Relaxed structures from a DFT study of an O vacancy near the interface of amorphous Al2O3 on amorphous InGaZnO4

They can include metastable forms and reference structures, such as a clean host or a free molecule. Learned potentials proposed many of the starting structures, and made any amorphous part.

A periodic cell (Al52Ga20In20O157Zn20, charge +1, net moment 1 μB), relaxed in r2SCAN:
269
Lattice="11 0 0 0 11 0 0 0 25.6374" pbc="T T T"
O 7.627 9.446 0.194
O 0.291 9.906 0.212
Ga 8.316 3.732 0.274
In 2.496 3.871 0.527
O 5.7 7.103 0.676
Zn 3.653 0.426 0.816
Zn 7.317 0.27 0.947
O 5.743 3.179 1.119
Ga 5.66 5.218 1.104
O 8.963 5.302 1.055
In 3.545 7.438 1.101
O 1.357 7.694 1.134
In 9.448 9.012 1.068
O 3.802 5.316 1.228
In 10.956 6.097 1.202
O 3.05 2.131 1.643
O 9.017 2.606 1.565
O 3.299 9.675 1.566
O 0.384 0.934 1.719
Zn 10.918 2.843 1.65
Zn 1.431 9.606 1.873
O 5.584 0.276 1.986
O 0.908 4.398 2.174
O 8.736 10.616 2.372
Ga 5.664 2.034 2.505
O 9.621 7.481 2.539
O 6.377 5.458 2.861
Zn 8.42 5.752 2.947
Ga 10.338 0.279 3.07
O 4.278 7.599 3.102
Ga 2.774 1.967 3.446
Zn 8.745 2.818 3.498
O 0.321 9.684 3.482
In 4.234 9.789 3.466
O 7.106 1.885 3.644
O 1.041 6.664 3.66
O 4.544 2.601 3.889
Zn 4.981 4.628 4.018
Ga 1.313 4.819 3.971
Ga 10.712 7.908 3.99
O 2.835 0.263 4.058
O 9.31 4.474 4.223
In 7.424 10.874 4.23
Zn 2.86 7.05 4.317
In 6.035 7.269 4.295
O 6.066 9.352 4.273
O 1.557 2.943 4.361
O 10.007 1.423 4.458
O 3.18 5.115 4.559
O 7.927 6.842 5.01
Zn 1.568 10.122 5.034
O 2.954 8.789 5.123
Ga 5.599 2.351 5.532
O 6.183 4.111 5.504
O 8.801 10.014 5.514
Zn 0.05 2.962 5.662
O 10.665 8.082 5.781
O 6.527 0.851 5.93
O 0.812 4.896 5.876
In 8.276 4.923 5.972
O 5.033 6.795 6.12
In 2.732 4.031 6.411
In 9.775 0.542 6.512
O 4.045 2.284 6.597
In 8.667 8.191 6.633
O 0.834 10.734 6.73
Zn 0.282 6.505 6.779
O 9.624 2.65 6.979
In 3.86 8.27 6.963
Zn 2.638 0.909 7.152
O 1.407 2.529 7.195
O 4.103 10.38 7.33
Zn 5.624 5.397 7.399
O 9.4 6.257 7.403
O 1.737 7.662 7.627
In 6.306 10.811 7.695
O 7.37 4.448 7.803
O 6.996 8.797 7.79
Ga 0.797 9.274 7.902
O 3.974 4.495 8.018
O 8.39 0.415 8.131
In 8.032 2.558 8.492
O 6.026 1.869 8.622
Ga 4.362 2.708 8.559
O 10.082 9.016 8.587
In 0.213 3.07 8.839
Zn 8.487 5.519 9.034
O 3.274 1.176 9.144
O 4.166 8.321 9.081
Ga 3.83 10.218 9.242
O 5.905 6.114 9.292
O 1.91 9.764 9.367
O 10.896 1.124 9.548
O 9.384 3.804 9.637
Zn 2.244 7.604 9.6
In 6.287 8.153 9.666
O 5.648 10.401 9.843
O 1.713 3.892 10.008
In 9.299 10.92 9.97
Zn 1.586 0.515 10.147
Ga 9.979 7.888 10.115
O 8.303 7.071 10.237
O 4.55 3.415 10.384
Ga 4.696 5.283 10.377
O 0.487 6.926 10.391
Zn 6.064 1.292 10.548
O 8.017 1.506 10.587
O 3.197 6.41 10.796
Ga 2.894 2.987 11.188
O 9.786 9.374 11.272
In 1.264 5.345 11.587
O 2.159 1.401 11.724
In 9.15 2.863 11.686
O 3.379 9.384 11.834
O 5.439 5.944 12.044
Zn 7.527 6.288 11.972
Ga 4.221 7.529 11.99
O 5.888 8.506 11.984
O 10.928 3.733 12.166
O 5.201 1.25 12.251
O 8.133 4.552 12.429
Zn 5.019 10.35 12.361
O 2.864 4.217 12.534
O 10.126 1.163 12.799
Ga 0.949 1.314 13.083
Ga 9.808 8.928 13.052
O 8.31 7.757 13.214
Ga 2.287 9.157 13.323
Zn 4.355 4.909 13.447
O 0.561 8.28 13.418
O 3.261 7.384 13.53
Ga 5.934 2.064 13.683
O 0.681 5.577 13.695
O 7.787 2.221 13.802
Ga 6.707 8.475 13.76
Al 10.998 4.001 13.908
O 1.495 10.78 13.937
O 5.872 3.865 14.057
Al 7.757 4.085 14.084
O 6.289 10.232 14.071
O 0.974 2.614 14.371
O 9.485 9.969 14.515
Al 0.692 6.987 14.647
In 9.317 1.102 14.786
O 9.487 3.855 14.867
O 7.492 5.602 15.068
O 3.11 9.277 15.112
O 5.771 7.658 15.238
Al 3.671 7.561 15.331
O 5.354 1.487 15.386
O 4.154 5.747 15.365
O 10.221 7.252 15.568
Al 1.94 10.473 15.662
Al 6.23 10.975 15.67
O 3.096 3.446 15.849
Al 5.855 5.747 15.847
O 1.996 6.822 15.79
Al 9.832 8.997 15.937
Al 1.429 2.582 16.111
Al 2.508 5.102 16.122
Al 8.669 6.521 16.066
O 7.882 0.333 16.244
O 2.254 1.043 16.299
Al 4.644 2.816 16.394
O 0.724 4.304 16.398
O 8.233 8.29 16.378
O 0.424 9.702 16.389
O 10.564 1.906 16.532
Al 9.877 3.631 16.696
O 5.776 4.156 16.805
O 5.561 9.818 16.812
Al 6.545 8.282 16.937
O 8.966 5.187 17.225
O 8.115 2.841 17.253
O 3.999 7.74 17.292
O 6.692 6.459 17.38
Al 7.322 4.355 17.633
O 2.721 10.204 17.699
Al 7.967 1.184 17.795
O 4.341 1.956 17.903
O 2.624 5.269 17.891
Al 4.21 9.384 17.857
Al 2.69 1.102 18.11
O 1.581 2.581 18.125
Al 0.956 9.603 18.081
Al 2.762 6.949 18.306
Al 1.159 4.372 18.518
Al 10.912 1.835 18.604
O 10.337 3.54 18.564
O 1.401 8.002 18.598
O 6.548 0.578 18.665
O 6.789 8.574 18.726
O 0.866 0.235 18.824
O 9.36 0.882 18.849
O 10.263 9.173 18.781
O 0.143 5.81 18.911
Al 7.245 6.858 19.149
Al 9.496 5.09 19.243
O 7.497 4.795 19.339
Al 5.165 1.573 19.439
O 8.975 6.878 19.392
Al 10.725 7.488 19.355
O 4.573 9.435 19.652
Al 6.444 10.034 19.789
Al 9.578 10.416 19.811
O 3.346 0.925 19.873
O 3.473 6.856 19.924
O 1.884 4.313 20.301
O 5.98 6.475 20.342
O 6 2.873 20.412
Al 1.129 0.237 20.586
O 0.581 1.887 20.613
O 8.062 10.2 20.582
Al 6.184 4.7 20.733
Al 4.846 7.835 20.723
O 5.619 0.438 20.876
O 9.813 4.714 20.968
Al 2.95 5.557 20.972
Al 3.841 10.602 21.005
O 0.144 7.524 21.089
O 2.137 9.894 21.054
O 10.601 10.566 21.276
Al 1.442 3.076 21.476
O 4.393 4.667 21.514
O 6.178 8.851 21.475
Al 6.586 1.753 21.787
Al 0.107 5.765 21.847
Al 1.725 8.201 21.849
O 3.647 8.208 22.056
O 8.263 2.327 22.213
O 1.873 6.296 22.168
Al 7.579 9.603 22.157
O 7.208 4.879 22.268
O 2.818 2.439 22.445
Al 8.871 4.175 22.373
O 0.548 3.995 22.657
Al 4.18 3.556 22.841
O 3.983 10.989 22.77
O 9.016 8.948 22.983
Al 10.451 10.04 22.952
O 7.038 0.083 23.056
O 5.653 2.582 23.081
O 9.811 5.863 23.131
O 0.81 8.942 23.312
O 4.961 6.242 23.646
Al 6.571 5.684 23.719
Al 4.148 7.766 23.668
Al 5.425 10.67 23.742
Al 3.308 1.306 23.82
Al 8.685 1.641 23.818
Al 9.24 7.343 23.816
O 10.104 0.504 24.023
O 9.309 3.469 24.17
O 7.549 7.08 24.235
Al 0.092 3.926 24.324
O 5.381 8.994 24.275
O 3.875 3.223 24.595
O 2.817 7.95 24.764
O 2.18 0.561 24.889
O 4.894 0.903 24.927
Al 5.735 2.615 24.983
Al 1.063 8.376 25.038
O 6.683 4.487 25.056
O 7.477 1.816 25.157
O 0.972 5.131 25.229
O 10.281 7.643 25.205
O 0.56 2.56 25.345
Al 6.585 8.165 25.285
Al 0.525 0.728 25.479

A periodic cell (Al52Ga20In20O157Zn20), relaxed in r2SCAN:
269
Lattice="11 0 0 0 11 0 0 0 25.6374" pbc="T T T"
O 7.626 9.451 0.186
O 0.244 9.873 0.189
Ga 8.306 3.66 0.296
In 2.545 3.913 0.485
O 5.623 7.104 0.534
Zn 3.521 0.512 0.588
Zn 7.233 0.271 0.913
O 8.92 5.274 1.013
Ga 5.671 5.243 1.075
In 3.539 7.47 1.081
O 1.375 7.692 1.124
In 9.425 9.009 1.103
O 5.89 3.218 1.172
In 10.939 6.071 1.219
O 3.813 5.343 1.274
O 3.322 9.784 1.485
O 3.038 2.141 1.571
O 9.106 2.594 1.599
O 0.421 0.87 1.688
Zn 0.011 2.801 1.658
Zn 1.461 9.669 1.869
O 0.94 4.4 2.154
O 5.83 0.251 2.347
O 8.731 10.637 2.354
O 9.621 7.455 2.523
Ga 5.778 2.084 2.569
O 6.366 5.548 2.828
Zn 8.393 5.757 2.922
Ga 10.328 0.272 3.058
O 4.277 7.681 3.053
Ga 2.809 1.991 3.397
In 4.25 9.852 3.433
Zn 8.853 2.854 3.52
O 0.321 9.674 3.453
O 1.034 6.669 3.631
O 7.151 2.074 3.797
O 4.553 2.653 3.853
O 2.82 0.291 4.02
Zn 4.974 4.681 3.977
Ga 1.325 4.832 3.966
Ga 10.709 7.909 3.982
O 9.355 4.555 4.201
In 7.33 10.91 4.166
O 1.592 2.964 4.323
Zn 2.854 7.094 4.271
In 6.013 7.306 4.322
O 10.092 1.45 4.433
O 3.184 5.166 4.544
O 5.981 9.369 4.453
O 7.922 6.88 4.998
Zn 1.558 10.155 5.02
O 2.931 8.814 5.103
O 8.775 10.039 5.415
Ga 5.668 2.423 5.504
O 6.156 4.216 5.501
Zn 0.129 2.945 5.67
O 10.664 8.105 5.772
O 6.522 0.881 5.925
O 0.84 4.91 5.879
In 8.299 4.968 5.948
O 5.01 6.807 6.127
In 9.758 0.541 6.444
In 2.781 4.094 6.421
O 4.096 2.348 6.582
In 8.652 8.23 6.583
O 0.828 10.758 6.723
Zn 0.28 6.521 6.774
In 3.846 8.3 6.935
O 9.687 2.644 6.977
Zn 2.685 0.942 7.117
O 1.472 2.553 7.188
O 4.101 10.411 7.324
Zn 5.65 5.401 7.365
O 9.396 6.297 7.395
O 1.732 7.679 7.629
In 6.305 10.827 7.669
O 7.397 4.436 7.771
O 7.012 8.829 7.787
Ga 0.803 9.298 7.893
O 8.403 0.421 8.092
O 4.003 4.525 8.071
In 8.062 2.554 8.461
O 6.046 1.869 8.617
Ga 4.385 2.715 8.55
O 10.098 9.043 8.615
In 0.229 3.073 8.807
Zn 8.489 5.528 9.01
O 3.282 1.202 9.14
O 4.172 8.331 9.06
Ga 3.829 10.232 9.228
O 5.95 6.116 9.274
O 1.919 9.786 9.365
O 10.882 1.181 9.646
O 9.397 3.816 9.621
Zn 2.26 7.616 9.593
In 6.299 8.159 9.644
O 5.624 10.408 9.882
In 9.313 10.887 9.923
O 1.73 3.879 10.006
Zn 1.589 0.539 10.134
Ga 9.998 7.883 10.121
O 8.326 7.061 10.248
Ga 4.704 5.275 10.31
O 4.58 3.403 10.394
O 0.515 6.931 10.412
Zn 6.085 1.314 10.533
O 8.038 1.484 10.577
O 3.216 6.398 10.779
Ga 2.916 2.973 11.177
O 9.807 9.366 11.289
In 9.191 2.848 11.627
In 1.286 5.33 11.573
O 2.194 1.385 11.738
O 3.385 9.342 11.841
Zn 7.542 6.253 11.946
O 5.454 5.914 12.021
Ga 4.235 7.497 11.985
O 5.9 8.478 11.992
O 5.218 1.229 12.238
O 10.953 3.713 12.153
Zn 5.053 10.325 12.255
O 8.158 4.519 12.435
O 2.867 4.194 12.541
O 10.154 1.165 12.825
Ga 0.98 1.296 13.088
Ga 9.822 8.897 13.054
O 8.327 7.725 13.238
Ga 2.31 9.131 13.333
Zn 4.382 4.885 13.409
O 0.584 8.261 13.445
O 3.288 7.354 13.543
Ga 5.953 2.03 13.664
O 0.687 5.546 13.708
Ga 6.716 8.452 13.749
O 7.794 2.2 13.83
Al 0.004 3.969 13.884
O 1.525 10.761 13.954
O 5.873 3.833 14.075
Al 7.776 4.053 14.083
O 6.31 10.203 14.07
O 0.987 2.6 14.388
O 9.524 9.936 14.533
Al 0.712 6.956 14.652
In 9.321 1.062 14.767
O 9.515 3.828 14.884
O 7.516 5.576 15.07
O 3.128 9.243 15.141
Al 3.681 7.53 15.342
O 5.789 7.635 15.26
O 5.361 1.453 15.362
O 4.174 5.73 15.39
O 10.247 7.22 15.589
Al 1.966 10.451 15.673
Al 6.228 10.939 15.659
Al 5.881 5.737 15.842
O 2.008 6.798 15.805
O 3.112 3.438 15.857
Al 9.864 8.962 15.95
Al 1.46 2.564 16.113
Al 8.688 6.498 16.068
O 7.887 0.302 16.225
Al 2.546 5.097 16.152
O 2.288 1.026 16.305
Al 4.691 2.823 16.33
O 8.26 8.266 16.407
O 0.459 9.669 16.419
O 0.757 4.273 16.468
O 10.593 1.874 16.565
Al 9.895 3.606 16.701
O 5.811 4.147 16.787
O 5.566 9.788 16.828
Al 6.563 8.254 16.945
O 8.98 5.163 17.234
O 8.13 2.81 17.271
O 6.715 6.434 17.388
O 4.006 7.699 17.37
Al 7.34 4.333 17.632
O 2.747 10.196 17.713
Al 7.986 1.141 17.769
O 4.42 1.984 17.846
O 2.647 5.253 17.932
Al 4.223 9.351 17.89
Al 2.791 1.109 18.091
Al 0.998 9.565 18.102
O 1.611 2.528 18.163
Al 2.812 6.906 18.43
Al 1.156 4.343 18.488
O 6.583 0.516 18.644
Al 10.912 1.794 18.565
O 10.344 3.509 18.561
O 6.776 8.53 18.743
O 9.374 0.791 18.817
O 1.483 8.014 18.75
O 10.282 9.086 18.755
O 0.886 0.164 18.91
O 0.142 5.788 18.885
Al 9.495 5.056 19.248
Al 7.242 6.808 19.169
O 7.501 4.775 19.341
Al 5.247 1.556 19.373
O 8.979 6.848 19.447
Al 10.746 7.435 19.388
O 4.538 9.396 19.708
O 3.542 0.906 19.784
Al 6.446 9.978 19.796
Al 9.538 10.308 19.762
O 3.475 6.744 20.074
O 1.847 4.293 20.326
O 6.041 2.841 20.39
O 5.959 6.422 20.351
Al 0.938 0.318 20.645
O 0.403 1.937 20.576
O 8.055 10.092 20.589
Al 6.175 4.65 20.757
Al 4.823 7.765 20.84
O 5.724 0.406 20.868
O 9.802 4.657 20.97
Al 3.981 10.676 21.028
Al 2.985 5.413 21.091
O 0.203 7.393 21.127
O 10.554 10.424 21.245
Al 1.343 3.055 21.452
O 6.131 8.824 21.525
O 4.379 4.467 21.622
O 2.17 10.726 21.663
Al 6.626 1.741 21.766
Al 0.085 5.638 21.879
O 3.438 8.406 22.009
Al 1.669 7.886 22.08
O 8.281 2.323 22.18
Al 7.551 9.565 22.194
O 7.181 4.848 22.273
O 1.889 6.122 22.308
O 2.674 2.31 22.431
Al 8.846 4.156 22.401
O 0.507 3.938 22.675
O 4.239 10.994 22.829
Al 4.129 3.262 22.901
O 8.993 8.877 22.985
Al 10.405 9.962 22.951
O 7.185 0.098 23.106
Al 2.66 0.645 23.127
O 5.657 2.391 23.109
O 9.781 5.83 23.121
O 5.022 6.578 23.246
O 0.76 8.856 23.316
Al 4.16 8.025 23.617
Al 6.473 5.738 23.655
Al 8.661 1.592 23.78
Al 9.216 7.285 23.853
Al 5.58 10.871 23.928
O 10.107 0.462 23.962
O 9.309 3.447 24.149
O 7.521 7.073 24.229
O 5.418 9.136 24.296
Al 0.072 3.863 24.352
O 4.019 3.429 24.642
O 2.081 0.4 24.711
O 2.805 8.005 24.706
Al 5.725 2.672 25.031
O 6.579 4.538 24.993
Al 1.032 8.358 25.078
O 7.556 1.898 25.172
O 0.947 5.096 25.219
O 10.271 7.601 25.221
O 5.22 0.877 25.303
O 0.569 2.484 25.314
Al 6.579 8.193 25.251
Al 0.468 0.677 25.452

A periodic cell (Al52Ga20In20O157Zn20, charge +2), relaxed in r2SCAN:
269
Lattice="11 0 0 0 11 0 0 0 25.6374" pbc="T T T"
O 7.618 9.431 0.215
O 0.242 9.864 0.219
Ga 8.33 3.651 0.283
In 2.558 3.903 0.483
Zn 3.514 0.504 0.572
O 5.653 7.101 0.603
Zn 7.169 0.246 0.875
O 8.94 5.258 1.046
Ga 5.678 5.231 1.091
In 3.552 7.457 1.081
O 1.381 7.684 1.147
In 9.422 9.002 1.102
O 5.871 3.204 1.194
In 10.947 6.064 1.21
O 3.818 5.331 1.3
O 3.328 9.786 1.507
O 3.034 2.128 1.58
O 9.113 2.59 1.613
Zn 0.017 2.799 1.638
O 0.427 0.869 1.697
Zn 1.468 9.665 1.87
O 0.929 4.395 2.178
O 5.839 0.235 2.376
O 8.74 10.612 2.383
O 9.621 7.457 2.536
Ga 5.788 2.07 2.58
O 6.371 5.537 2.86
Zn 8.404 5.738 2.925
Ga 10.334 0.271 3.055
O 4.278 7.673 3.066
Ga 2.815 1.976 3.399
In 4.259 9.843 3.438
Zn 8.853 2.846 3.516
O 0.331 9.674 3.464
O 1.035 6.66 3.66
O 7.159 2.056 3.813
O 4.561 2.633 3.866
O 2.837 0.283 4.042
Zn 4.973 4.655 3.98
Ga 1.333 4.822 3.972
Ga 10.718 7.912 3.977
O 9.333 4.537 4.234
In 7.338 10.892 4.16
Zn 2.856 7.083 4.268
In 6.009 7.292 4.313
O 10.101 1.432 4.448
O 1.621 2.955 4.355
O 3.191 5.156 4.549
O 5.988 9.353 4.462
O 7.905 6.875 5.016
Zn 1.567 10.15 5.017
O 2.928 8.801 5.105
O 8.767 10.032 5.441
Ga 5.674 2.397 5.509
O 6.153 4.195 5.515
Zn 0.124 2.93 5.672
O 10.647 8.09 5.766
O 6.546 0.866 5.934
O 0.842 4.889 5.886
In 8.271 4.966 5.956
O 5.014 6.799 6.125
In 2.78 4.039 6.392
In 9.753 0.53 6.454
O 4.105 2.308 6.583
In 8.657 8.217 6.593
O 0.811 10.736 6.709
Zn 0.279 6.51 6.753
In 3.847 8.287 6.926
O 9.687 2.616 6.982
Zn 2.695 0.924 7.13
O 1.468 2.522 7.191
O 4.101 10.391 7.305
Zn 5.632 5.387 7.377
O 9.396 6.28 7.389
O 1.727 7.676 7.611
In 6.32 10.804 7.665
O 7.4 4.427 7.781
O 7.021 8.8 7.785
Ga 0.803 9.291 7.892
O 3.987 4.499 8.027
O 8.415 0.401 8.107
In 8.067 2.541 8.473
O 6.059 1.865 8.621
Ga 4.396 2.71 8.553
O 10.096 9.033 8.595
In 0.241 3.046 8.824
Zn 8.503 5.51 9.018
O 4.172 8.318 9.042
O 3.311 1.171 9.139
Ga 3.848 10.216 9.214
O 5.926 6.105 9.273
O 1.929 9.768 9.35
O 10.936 1.115 9.558
O 9.409 3.792 9.617
Zn 2.255 7.602 9.577
In 6.288 8.143 9.645
O 5.674 10.377 9.8
In 9.343 10.902 9.937
O 1.724 3.886 9.998
Ga 9.987 7.883 10.109
Zn 1.628 0.511 10.154
O 8.314 7.063 10.221
O 4.564 3.417 10.377
Ga 4.704 5.282 10.356
O 0.496 6.921 10.374
Zn 6.103 1.255 10.523
O 8.056 1.477 10.566
O 3.209 6.414 10.777
Ga 2.911 2.99 11.181
O 9.784 9.367 11.266
In 1.269 5.339 11.573
O 2.19 1.402 11.731
In 9.162 2.845 11.674
O 3.385 9.376 11.834
O 5.448 5.936 12.029
Zn 7.538 6.282 11.959
Ga 4.229 7.52 11.983
O 5.897 8.496 11.961
O 10.94 3.715 12.148
O 5.231 1.23 12.212
O 8.15 4.548 12.415
Zn 5.016 10.338 12.367
O 2.871 4.226 12.523
O 10.152 1.149 12.794
Ga 9.818 8.925 13.049
Ga 0.973 1.304 13.086
O 8.318 7.757 13.203
Ga 2.298 9.145 13.329
Zn 4.363 4.912 13.443
O 0.571 8.272 13.411
O 3.278 7.375 13.53
Ga 5.959 2.053 13.639
O 0.668 5.567 13.68
Ga 6.711 8.46 13.747
O 7.808 2.221 13.764
Al 10.996 3.987 13.885
O 1.518 10.771 13.946
O 5.877 3.849 14.046
Al 7.768 4.086 14.072
O 6.277 10.211 14.059
O 0.978 2.612 14.372
O 9.513 9.958 14.523
Al 0.694 6.973 14.637
In 9.322 1.089 14.764
O 9.499 3.836 14.869
O 7.51 5.611 15.051
O 3.128 9.264 15.122
O 5.784 7.66 15.248
O 5.359 1.477 15.33
Al 3.672 7.55 15.34
O 4.172 5.752 15.377
O 10.229 7.242 15.568
Al 1.967 10.467 15.673
Al 6.212 10.96 15.653
O 3.108 3.461 15.833
Al 5.88 5.768 15.844
O 1.998 6.813 15.78
Al 9.857 8.984 15.947
Al 1.454 2.58 16.102
Al 2.53 5.113 16.143
Al 8.675 6.52 16.075
O 7.872 0.328 16.204
O 2.292 1.048 16.286
Al 4.686 2.844 16.312
O 0.745 4.288 16.438
O 8.252 8.295 16.401
O 0.455 9.683 16.407
O 10.582 1.886 16.544
Al 9.887 3.619 16.695
O 5.813 4.168 16.767
O 5.559 9.809 16.824
Al 6.56 8.282 16.949
O 8.97 5.175 17.225
O 8.125 2.821 17.265
O 6.714 6.462 17.381
O 3.996 7.716 17.358
Al 7.333 4.341 17.632
O 2.741 10.213 17.694
Al 7.986 1.152 17.76
O 4.423 2 17.825
O 2.634 5.267 17.918
Al 4.216 9.368 17.888
Al 2.791 1.128 18.075
O 1.605 2.543 18.144
Al 0.991 9.577 18.094
Al 2.804 6.918 18.422
Al 1.152 4.354 18.491
O 6.583 0.533 18.643
Al 10.911 1.804 18.567
O 10.342 3.521 18.552
O 1.479 8.029 18.745
O 6.763 8.549 18.749
O 10.277 9.097 18.748
O 9.373 0.799 18.809
O 0.887 0.174 18.902
O 0.139 5.798 18.889
Al 9.49 5.07 19.248
Al 7.238 6.824 19.172
O 7.489 4.798 19.338
Al 5.247 1.584 19.357
O 8.976 6.861 19.444
Al 10.744 7.447 19.388
O 4.528 9.419 19.712
O 3.548 0.934 19.772
Al 6.451 10.005 19.797
Al 9.538 10.318 19.759
O 3.473 6.753 20.061
O 1.854 4.294 20.321
O 6.033 2.869 20.385
O 5.958 6.449 20.369
Al 0.944 0.32 20.638
O 0.41 1.941 20.569
O 8.058 10.1 20.595
Al 6.173 4.676 20.765
Al 4.812 7.801 20.811
O 5.732 0.432 20.874
O 9.792 4.664 20.971
Al 3.99 10.716 21.021
Al 2.987 5.421 21.083
O 0.201 7.398 21.13
O 10.561 10.426 21.244
Al 1.353 3.055 21.448
O 6.119 8.842 21.54
O 4.382 4.487 21.638
Al 6.618 1.782 21.75
O 2.182 10.73 21.656
Al 0.083 5.636 21.873
O 3.445 8.369 22.029
Al 1.67 7.876 22.08
O 8.28 2.315 22.19
Al 7.558 9.559 22.194
O 7.185 4.841 22.288
O 1.884 6.113 22.307
O 2.681 2.314 22.443
Al 8.853 4.143 22.406
O 0.498 3.925 22.67
O 4.244 10.997 22.833
Al 4.134 3.274 22.911
Al 10.412 9.949 22.941
O 8.999 8.864 22.987
O 7.211 0.079 23.147
Al 2.663 0.644 23.127
O 5.663 2.395 23.123
O 9.799 5.818 23.14
O 0.766 8.847 23.33
O 5.021 6.533 23.377
Al 4.163 8 23.632
Al 6.496 5.715 23.686
Al 8.63 1.536 23.776
Al 9.227 7.277 23.856
Al 5.584 10.851 23.923
O 10.108 0.44 23.977
O 9.308 3.439 24.169
Al 0.075 3.854 24.346
O 7.54 7.055 24.258
O 5.415 9.121 24.316
O 2.082 0.385 24.715
O 4.032 3.413 24.662
O 2.812 8.007 24.738
Al 5.734 2.657 25.043
O 6.615 4.521 25.037
Al 1.039 8.354 25.089
O 7.559 1.882 25.194
O 0.958 5.076 25.233
O 10.272 7.595 25.242
O 5.241 0.848 25.322
O 0.579 2.477 25.319
Al 6.576 8.17 25.259
Al 0.462 0.668 25.444
